Relaxed structures: Fm-3m MgSe(100) on Pnma YScO3(001)

6 cells of MgSe(100) on 2 of YScO3(001), with [011] along [010]; the film is strained by +2.3% and −1.2% in the plane and −0.1% along its normal. The learned potential PET-MAD placed the film on the substrate, for up to three pairs of terminations. DFT then relaxed up to 6 Å on each side of the interface, with the rest of the substrate held and the rest of the film rigid, and the same atoms of each slab alone.

The strained slab of Fm-3m MgSe(100) alone (42 Mg and 42 Se atoms), relaxed in r2SCAN+rVV10:
84
Lattice="0 7.8883 0 -11.4296 0 0 0 0 30.24" pbc="T T F"
Se -8.544 1.978 6.865
Se -4.734 1.979 6.865
Se -0.924 1.979 6.865
Se -8.544 5.923 6.865
Se -4.734 5.923 6.865
Se -0.924 5.923 6.865
Mg -10.45 0.007 7.096
Mg -6.64 0.007 7.097
Mg -2.83 0.007 7.097
Mg -10.449 3.951 7.097
Mg -6.64 3.951 7.097
Mg -2.83 3.952 7.097
Mg -8.543 1.98 9.615
Mg -4.733 1.98 9.615
Mg -0.923 1.98 9.615
Mg -8.543 5.924 9.615
Mg -4.733 5.924 9.615
Mg -0.923 5.924 9.615
Se -10.448 0.007 9.707
Se -6.638 0.007 9.707
Se -2.828 0.007 9.707
Se -10.448 3.951 9.707
Se -6.638 3.951 9.707
Se -2.828 3.951 9.707
Mg -10.447 0.009 12.399
Mg -6.637 0.009 12.399
Mg -2.828 0.009 12.399
Se -8.542 1.981 12.399
Se -4.732 1.981 12.399
Se -0.923 1.981 12.399
Mg -10.447 3.953 12.399
Mg -6.637 3.953 12.399
Mg -2.828 3.953 12.399
Se -8.542 5.925 12.399
Se -4.732 5.925 12.399
Se -0.923 5.925 12.399
Se -10.447 0.009 15.121
Se -6.637 0.009 15.121
Se -2.828 0.009 15.121
Mg -8.542 1.981 15.121
Mg -4.732 1.981 15.121
Mg -0.923 1.981 15.121
Se -10.447 3.953 15.121
Se -6.637 3.953 15.121
Se -2.828 3.953 15.121
Mg -8.542 5.925 15.121
Mg -4.732 5.925 15.121
Mg -0.923 5.925 15.121
Mg -10.447 0.009 17.843
Mg -6.637 0.009 17.843
Mg -2.828 0.009 17.843
Se -8.542 1.981 17.843
Se -4.732 1.981 17.843
Se -0.923 1.981 17.843
Mg -10.447 3.953 17.843
Mg -6.637 3.953 17.843
Mg -2.828 3.953 17.843
Se -8.542 5.925 17.843
Se -4.732 5.925 17.843
Se -0.923 5.925 17.843
Se -10.448 0.006 20.523
Se -6.638 0.006 20.523
Se -2.828 0.006 20.523
Se -10.448 3.95 20.523
Se -6.638 3.95 20.523
Se -2.828 3.95 20.523
Mg -8.54 1.983 20.626
Mg -4.73 1.983 20.626
Mg -0.92 1.983 20.626
Mg -8.54 5.927 20.626
Mg -4.73 5.927 20.626
Mg -0.92 5.927 20.626
Mg -10.445 0.006 23.145
Mg -6.635 0.006 23.145
Mg -2.825 0.006 23.145
Mg -10.445 3.95 23.145
Mg -6.635 3.95 23.145
Mg -2.825 3.95 23.145
Se -8.539 1.973 23.355
Se -4.729 1.973 23.355
Se -0.919 1.973 23.355
Se -8.539 5.918 23.355
Se -4.729 5.918 23.355
Se -0.919 5.918 23.355
